Relaxed structures from a DFT study of the As vacancy at the Ga core of the 30° Shockley partial in GaAs (F-43m)

They can include metastable forms and reference structures, such as a clean host or a free molecule. Learned potentials proposed many of the starting structures, and made any amorphous part.

The defect in the dipole's cell (As287Ga288, charge -2, net moment 1 μB), relaxed in r2SCAN:
575
Lattice="21.4436 -19.6645 0.9696 20.3312 19.6645 -0.8532 0 0 16.0337" pbc="T T T"
As 12.492 9.424 -0.384
Ga 28.732 10.238 -0.272
Ga 14.816 10.268 -0.281
As 14.828 12.745 -0.293
As 17.197 6.133 -0.197
Ga 19.519 6.942 -0.156
Ga 26.467 6.944 -0.185
As 19.493 9.396 -0.178
As 26.434 9.395 -0.2
Ga 21.811 10.213 -0.162
Ga 17.167 13.528 -0.18
Ga 24.123 13.49 -0.153
As 21.923 2.851 -0.067
Ga 17.255 3.678 -0.123
Ga 24.229 3.67 -0.082
As 24.161 6.124 -0.143
As 21.811 12.668 -0.136
As 24.153 15.944 -0.083
As 17.221 15.986 -0.116
Ga 19.553 16.797 -0.056
Ga 15.163 0.399 0.049
As 12.899 -0.43 0.098
Ga 22.045 0.399 0.051
Ga 26.895 -2.853 0.225
Ga 12.954 -2.886 0.277
As 31.649 -3.578 0.382
Ga 10.73 -6.249 0.479
Ga 31.626 -6.054 0.475
As 10.719 -3.841 0.479
As 8.399 -6.993 0.604
Ga 6.122 -2.872 0.728
Ga 33.992 -2.747 0.778
As 6.197 -0.406 0.894
As 41.091 -0.4 1.045
Ga 3.936 0.422 0.955
Ga 38.752 0.424 1.037
As 4.213 2.875 1.203
As 34.107 -0.32 1.255
Ga 6.576 3.674 1.271
As 6.633 6.138 1.366
Ga 34.473 3.776 1.536
Ga 8.979 6.928 1.543
As 34.517 6.213 1.568
Ga 11.326 10.261 1.598
As 11.412 2.8 1.676
As 32.182 2.996 1.725
As 13.684 6.131 1.705
Ga 29.914 7.009 1.705
As 15.992 9.422 1.738
As 29.895 9.447 1.714
Ga 13.727 3.668 1.785
As 27.63 6.136 1.813
Ga 16.009 6.958 1.78
As 22.967 9.388 1.84
Ga 18.32 10.228 1.811
Ga 25.277 10.206 1.813
As 18.328 12.687 1.827
As 25.267 12.656 1.836
As 9.506 -0.605 1.945
As 18.439 2.854 1.904
As 25.394 2.855 1.929
Ga 20.752 3.667 1.924
Ga 27.692 3.677 1.88
As 20.687 6.12 1.858
Ga 23.001 6.935 1.86
Ga 20.652 13.5 1.867
As 20.696 15.957 1.939
Ga 23.016 16.783 1.939
As 30.024 -0.41 2.019
Ga 25.548 0.402 2.029
As 16.279 -0.413 2.099
As 23.243 -0.419 2.055
Ga 11.692 0.37 2.076
Ga 18.581 0.405 2.064
As 18.694 -16.79 2.206
Ga 21.013 -15.969 2.169
As 21.057 -3.682 2.185
Ga 16.403 -2.864 2.211
Ga 23.373 -2.871 2.187
As 21.095 -13.509 2.252
Ga 16.494 -12.665 2.32
Ga 23.416 -12.69 2.26
As 16.504 -10.213 2.34
As 23.448 -10.231 2.287
Ga 18.813 -9.402 2.291
Ga 25.773 -9.417 2.327
As 25.771 -6.96 2.3
As 18.795 -6.949 2.271
Ga 21.108 -6.136 2.253
As 14.107 -3.69 2.291
As 28.061 -3.681 2.281
Ga 30.382 -2.822 2.316
Ga 14.156 -6.143 2.351
Ga 28.096 -6.136 2.367
Ga 32.156 0.64 2.416
As 30.448 -10.258 2.47
Ga 11.88 -9.425 2.48
As 11.862 -6.985 2.497
As 32.792 -6.929 2.512
Ga 9.547 -2.959 2.462
Ga 7.239 -6.192 2.627
Ga 35.131 -6.126 2.7
As 7.251 -3.754 2.685
As 35.179 -3.668 2.758
Ga 37.533 -2.876 2.886
As 2.786 -0.414 2.943
Ga 7.509 0.398 2.888
Ga 0.484 0.419 2.981
As 37.751 -0.425 3.103
Ga 35.476 0.385 3.213
As 7.77 2.837 3.283
As 35.599 2.867 3.487
Ga 10.148 3.584 3.596
As 10.156 6.072 3.584
Ga 33.38 6.999 3.595
As 12.491 9.404 3.628
Ga 31.09 3.847 3.738
As 31.053 6.264 3.714
Ga 12.485 6.929 3.683
Ga 14.824 10.221 3.739
Ga 28.745 10.223 3.743
As 14.845 12.681 3.745
As 14.926 2.849 3.834
As 17.189 6.126 3.802
Ga 19.512 6.939 3.847
Ga 26.476 6.945 3.823
As 19.489 9.395 3.818
As 26.438 9.398 3.81
Ga 21.807 10.214 3.841
Ga 17.176 13.491 3.842
As 21.93 2.851 3.942
As 28.847 2.86 3.88
Ga 17.25 3.67 3.883
Ga 24.235 3.666 3.929
As 24.169 6.121 3.866
As 21.811 12.671 3.862
Ga 24.126 13.492 3.85
As 17.226 15.945 3.922
As 24.167 15.95 3.918
Ga 28.92 0.38 4.049
Ga 19.554 16.776 3.965
As 19.786 -0.415 4.063
As 26.637 -0.425 4.09
Ga 15.069 0.4 4.084
Ga 22.088 0.4 4.056
As 22.159 -16.787 4.167
Ga 17.559 -15.965 4.236
Ga 24.495 -15.962 4.178
As 17.585 -3.687 4.21
As 24.539 -3.694 4.218
Ga 19.889 -2.868 4.181
As 12.753 -0.434 4.177
As 17.633 -13.504 4.307
As 24.574 -13.504 4.266
Ga 19.943 -12.688 4.266
Ga 26.909 -12.692 4.328
As 19.965 -10.229 4.292
As 26.947 -10.228 4.346
Ga 22.281 -9.413 4.288
As 15.332 -6.959 4.338
As 22.269 -6.958 4.267
Ga 17.636 -6.139 4.278
Ga 24.59 -6.147 4.29
Ga 12.94 -2.883 4.298
Ga 26.858 -2.872 4.253
Ga 15.352 -9.408 4.359
Ga 29.282 -9.41 4.448
As 29.298 -6.937 4.397
As 31.657 -3.585 4.388
As 13.051 -10.231 4.456
Ga 10.687 -6.155 4.507
Ga 31.629 -6.067 4.481
As 10.648 -3.691 4.516
As 8.391 -6.995 4.617
Ga 6.154 -2.9 4.726
Ga 34.042 -2.84 4.784
As 6.311 -0.433 4.873
Ga 32.253 0.647 4.892
Ga 4.003 0.416 4.95
As 41.135 -0.425 5.104
Ga 38.85 0.414 5.16
As 4.217 2.873 5.207
As 34.382 -0.435 5.257
Ga 6.574 3.679 5.27
As 6.631 6.14 5.371
Ga 34.515 3.737 5.535
Ga 8.976 6.925 5.548
As 34.538 6.181 5.572
Ga 11.323 10.25 5.606
As 11.374 2.781 5.698
As 32.23 2.966 5.689
As 13.672 6.108 5.719
As 29.899 9.429 5.74
Ga 13.715 3.642 5.801
As 27.628 6.134 5.828
Ga 16.008 6.924 5.791
Ga 29.921 6.988 5.755
As 16 9.379 5.75
As 22.96 9.389 5.845
Ga 18.326 10.2 5.82
Ga 25.271 10.2 5.82
As 18.346 12.654 5.837
As 25.256 12.651 5.846
As 18.444 2.858 5.909
As 25.393 2.851 5.946
Ga 20.757 3.67 5.931
Ga 27.691 3.677 5.87
As 20.685 6.124 5.863
Ga 22.999 6.935 5.864
Ga 20.662 13.485 5.876
As 20.715 15.941 5.945
Ga 23.025 16.78 5.941
As 30.261 -0.354 6.012
Ga 18.615 0.408 6.044
As 16.325 -0.422 6.058
As 23.23 -0.422 6.096
Ga 25.53 0.398 6.097
As 18.696 -16.79 6.228
Ga 21.012 -15.963 6.188
As 21.053 -3.686 6.202
Ga 16.421 -2.875 6.207
Ga 23.367 -2.874 6.208
Ga 11.614 0.372 6.234
As 21.092 -13.505 6.265
Ga 16.505 -12.675 6.334
Ga 23.412 -12.684 6.271
As 23.446 -10.226 6.297
Ga 18.814 -9.408 6.305
Ga 25.773 -9.411 6.339
As 18.795 -6.954 6.285
As 25.775 -6.952 6.309
Ga 14.169 -6.165 6.35
Ga 21.106 -6.14 6.267
As 14.129 -3.712 6.279
As 28.08 -3.665 6.286
Ga 30.408 -2.796 6.322
As 16.507 -10.222 6.354
Ga 28.104 -6.125 6.374
As 30.444 -10.264 6.479
Ga 11.889 -9.46 6.472
As 11.878 -7.021 6.455
As 32.785 -6.942 6.523
Ga 7.23 -6.209 6.64
Ga 9.525 -3.009 6.618
Ga 35.132 -6.168 6.719
As 7.221 -3.77 6.718
As 35.178 -3.718 6.786
Ga 37.523 -2.897 6.912
As 2.812 -0.417 6.933
Ga 0.524 0.417 7.001
Ga 7.316 0.425 6.966
As 9.5 -0.614 7.238
As 37.709 -0.441 7.16
Ga 35.432 0.423 7.322
As 7.741 2.848 7.294
As 35.586 2.878 7.542
Ga 10.138 3.595 7.62
As 10.146 6.077 7.595
Ga 33.395 6.948 7.617
As 12.49 9.4 7.638
As 31.089 6.146 7.726
Ga 12.481 6.928 7.694
Ga 14.834 10.188 7.742
Ga 28.73 10.224 7.747
As 14.87 12.634 7.74
As 14.948 2.851 7.841
Ga 31.121 3.682 7.758
As 17.195 6.132 7.82
Ga 26.466 6.937 7.834
As 19.488 9.394 7.838
As 26.43 9.389 7.816
Ga 17.194 13.465 7.844
As 28.836 2.878 7.89
Ga 17.262 3.68 7.892
Ga 24.232 3.668 7.94
As 24.158 6.122 7.875
Ga 19.517 6.941 7.859
Ga 21.805 10.209 7.853
As 21.804 12.663 7.88
Ga 24.115 13.481 7.864
As 17.275 15.913 7.905
As 24.132 15.935 7.935
Ga 29.102 0.442 8.032
As 21.926 2.851 7.952
Ga 19.584 16.771 7.969
As 12.964 -0.458 8.126
As 19.759 -0.415 8.083
As 26.777 -0.407 8.089
Ga 15.214 0.41 8.057
Ga 22.064 0.398 8.082
As 22.16 -16.788 8.183
Ga 24.493 -15.961 8.189
As 17.577 -3.689 8.224
As 24.56 -3.681 8.229
Ga 19.881 -2.868 8.194
Ga 17.561 -15.981 8.27
As 17.632 -13.516 8.327
As 24.571 -13.505 8.274
Ga 19.94 -12.692 8.282
Ga 26.907 -12.699 8.338
As 19.968 -10.232 8.305
Ga 22.283 -9.411 8.3
As 22.278 -6.954 8.278
Ga 17.629 -6.144 8.29
Ga 24.6 -6.137 8.3
Ga 12.99 -2.919 8.294
Ga 26.886 -2.859 8.264
As 26.942 -10.235 8.356
Ga 15.344 -9.424 8.372
As 15.324 -6.97 8.353
As 29.285 -6.948 8.407
As 31.62 -3.614 8.401
As 13.044 -10.258 8.471
Ga 29.274 -9.417 8.456
Ga 10.734 -6.301 8.49
Ga 31.611 -6.083 8.489
As 10.756 -3.892 8.489
As 8.395 -7.006 8.62
Ga 6.098 -2.9 8.743
Ga 33.994 -2.885 8.777
As 6.121 -0.427 8.904
Ga 3.876 0.437 8.991
As 41.154 -0.428 9.12
As 34.132 -0.469 9.202
Ga 38.85 0.393 9.18
As 4.203 2.882 9.225
Ga 6.571 3.678 9.294
As 6.628 6.14 9.387
As 34.544 6.121 9.604
Ga 8.974 6.929 9.564
Ga 11.321 10.253 9.616
As 11.424 2.809 9.688
Ga 34.533 3.648 9.673
As 13.687 6.13 9.726
Ga 29.922 6.988 9.722
As 29.899 9.431 9.727
As 9.574 -0.62 9.785
As 32.225 2.924 9.788
Ga 13.742 3.672 9.805
As 27.631 6.134 9.831
Ga 16.016 6.948 9.81
As 15.997 9.404 9.781
Ga 18.325 10.214 9.84
Ga 25.275 10.206 9.827
As 18.442 2.859 9.922
Ga 20.754 3.672 9.94
Ga 27.696 3.676 9.908
As 20.684 6.125 9.875
Ga 22.998 6.939 9.876
As 22.964 9.392 9.856
As 18.336 12.668 9.869
As 25.266 12.657 9.851
Ga 20.656 13.488 9.895
As 25.399 2.852 9.951
As 20.7 15.941 9.975
Ga 23.013 16.774 9.969
As 16.305 -0.416 10.108
As 23.269 -0.415 10.089
As 30.195 -0.374 10.119
Ga 11.768 0.391 10.061
Ga 18.598 0.409 10.077
Ga 25.588 0.4 10.079
Ga 21.001 -15.974 10.209
As 21.06 -3.683 10.208
Ga 16.42 -2.869 10.225
Ga 23.375 -2.868 10.214
As 18.686 -16.811 10.262
As 21.09 -13.514 10.278
Ga 23.411 -12.689 10.284
As 23.447 -10.229 10.308
Ga 18.811 -9.413 10.314
Ga 25.773 -9.409 10.35
As 18.797 -6.957 10.293
As 25.777 -6.951 10.321
Ga 21.108 -6.138 10.275
As 14.129 -3.707 10.309
As 28.085 -3.665 10.302
Ga 16.496 -12.691 10.356
As 16.505 -10.235 10.364
Ga 14.165 -6.16 10.363
Ga 28.106 -6.121 10.389
Ga 9.562 -3.009 10.425
Ga 30.42 -2.809 10.37
As 30.443 -10.26 10.488
Ga 11.885 -9.445 10.487
As 11.873 -7.008 10.505
As 32.792 -6.941 10.524
Ga 7.24 -6.195 10.64
Ga 35.151 -6.218 10.699
As 7.252 -3.752 10.693
As 35.242 -3.799 10.709
Ga 32.385 0.606 10.653
Ga 7.482 0.404 10.794
Ga 37.583 -2.941 10.883
As 2.78 -0.424 10.991
Ga 0.491 0.412 11.052
As 37.694 -0.487 11.158
As 7.793 2.824 11.284
Ga 35.234 -0.32 11.42
Ga 37.805 3.611 11.445
As 35.561 2.599 11.622
Ga 10.172 3.592 11.62
As 10.16 6.078 11.597
Ga 33.388 7 11.592
As 12.493 9.411 11.648
As 31.065 6.251 11.727
Ga 12.49 6.936 11.703
Ga 28.743 10.23 11.748
Ga 31.1 3.83 11.757
As 17.194 6.13 11.832
Ga 26.473 6.951 11.836
As 19.492 9.396 11.849
As 26.437 9.403 11.823
Ga 14.823 10.231 11.775
As 14.842 12.693 11.784
As 14.935 2.857 11.852
As 28.855 2.872 11.908
Ga 17.257 3.675 11.904
Ga 24.232 3.671 11.944
As 24.166 6.126 11.88
Ga 19.516 6.942 11.871
Ga 21.81 10.214 11.863
As 21.816 12.67 11.89
Ga 17.175 13.495 11.876
Ga 24.131 13.491 11.872
As 24.176 15.948 11.939
As 21.927 2.854 11.957
As 17.218 15.944 11.97
Ga 19.542 16.773 11.992
As 12.79 -0.435 12.148
As 19.78 -0.413 12.082
As 26.733 -0.405 12.13
Ga 15.092 0.409 12.077
Ga 22.079 0.403 12.069
Ga 29.051 0.404 12.125
As 22.163 -16.789 12.198
Ga 24.496 -15.957 12.207
As 17.585 -3.685 12.232
As 24.558 -3.682 12.239
Ga 19.888 -2.866 12.2
As 17.613 -13.561 12.337
As 24.578 -13.497 12.288
Ga 19.921 -12.713 12.292
As 19.959 -10.244 12.314
Ga 22.276 -9.417 12.308
As 22.274 -6.957 12.287
Ga 17.635 -6.137 12.295
Ga 24.597 -6.138 12.31
Ga 12.948 -2.887 12.299
Ga 26.885 -2.857 12.276
Ga 26.914 -12.681 12.351
As 26.959 -10.213 12.364
Ga 15.351 -9.406 12.373
As 15.331 -6.957 12.359
As 29.333 -6.899 12.409
As 31.775 -3.487 12.381
As 13.05 -10.23 12.465
Ga 29.297 -9.382 12.465
Ga 10.689 -6.152 12.495
Ga 31.674 -5.99 12.486
As 10.655 -3.69 12.494
As 8.393 -6.988 12.627
Ga 34.226 -2.522 12.555
Ga 6.163 -2.893 12.745
As 6.362 -0.429 12.845
Ga 4.046 0.412 12.949
As 41.081 -0.426 13.144
Ga 38.761 0.383 13.22
As 4.236 2.871 13.221
Ga 32.819 0.63 13.29
Ga 6.594 3.668 13.289
As 6.645 6.137 13.382
Ga 34.523 3.815 13.526
As 34.538 6.243 13.579
Ga 8.986 6.936 13.565
Ga 11.33 10.282 13.618
As 11.398 2.803 13.705
As 32.241 3.017 13.718
As 13.682 6.124 13.737
As 29.895 9.448 13.745
Ga 13.726 3.66 13.82
As 27.625 6.146 13.838
Ga 16.011 6.946 13.819
Ga 29.914 7.01 13.751
As 16 9.405 13.786
Ga 18.327 10.216 13.848
Ga 25.276 10.205 13.838
As 18.442 2.859 13.929
Ga 20.754 3.671 13.947
Ga 27.683 3.691 13.887
As 20.687 6.124 13.883
Ga 23.001 6.937 13.882
As 22.966 9.39 13.865
As 18.342 12.669 13.872
As 25.265 12.655 13.865
Ga 20.661 13.494 13.9
As 25.388 2.857 13.956
As 20.711 15.949 13.971
Ga 23.03 16.782 13.962
As 16.301 -0.414 14.079
As 23.221 -0.419 14.099
As 30.458 -0.29 14.073
Ga 11.596 0.377 14.144
Ga 18.596 0.408 14.061
Ga 25.518 0.402 14.086
Ga 21.005 -15.965 14.212
As 21.054 -3.681 14.219
Ga 16.407 -2.866 14.222
Ga 23.368 -2.87 14.22
As 18.697 -16.812 14.258
As 21.092 -13.506 14.286
Ga 23.413 -12.679 14.291
Ga 16.507 -12.65 14.341
As 23.454 -10.22 14.314
Ga 18.816 -9.396 14.32
As 18.796 -6.944 14.303
As 25.796 -6.937 14.324
Ga 21.107 -6.134 14.283
As 14.114 -3.696 14.301
As 28.134 -3.635 14.294
Ga 30.477 -2.737 14.316
As 16.511 -10.202 14.37
Ga 25.782 -9.399 14.355
Ga 14.16 -6.147 14.363
Ga 28.13 -6.1 14.385
As 30.454 -10.247 14.493
Ga 11.881 -9.429 14.473
As 11.865 -6.988 14.466
As 32.789 -6.899 14.531
Ga 9.533 -2.962 14.583
Ga 7.237 -6.193 14.657
Ga 35.097 -6.017 14.694
As 7.238 -3.756 14.732
As 35.122 -3.517 14.724
Ga 37.472 -2.789 14.916
As 2.84 -0.415 14.935
Ga 7.398 0.41 14.947
Ga 0.54 0.411 14.999
As 9.571 -0.595 15.051
As 37.358 -0.326 15.102
Ga 34.835 0.582 15.065
As 7.76 2.842 15.31
As 35.555 2.94 15.539
Ga 10.149 3.592 15.633
As 10.156 6.082 15.608
Ga 33.374 7.012 15.608
Ga 31.095 3.752 15.74
As 31.071 6.202 15.73
Ga 12.486 6.945 15.708
As 14.943 2.849 15.86
As 28.828 2.885 15.893
Ga 29.057 0.434 15.965
As 19.741 -0.414 16.096
As 26.739 -0.403 16.068
As 22.178 -16.791 16.19
Ga 24.509 -15.963 16.202
As 17.566 -3.679 16.24
As 24.567 -3.679 16.237
Ga 19.873 -2.865 16.208
Ga 17.542 -15.962 16.267
As 17.627 -13.498 16.332
As 24.582 -13.504 16.286
Ga 19.937 -12.683 16.296
Ga 26.918 -12.698 16.35
As 19.97 -10.223 16.319
Ga 22.286 -9.407 16.315
As 22.282 -6.95 16.291
Ga 17.622 -6.132 16.305
Ga 24.605 -6.134 16.311
As 26.952 -10.231 16.369
Ga 15.341 -9.4 16.383
As 15.315 -6.948 16.369
As 29.3 -6.931 16.423
As 13.031 -10.205 16.479
Ga 29.284 -9.405 16.472
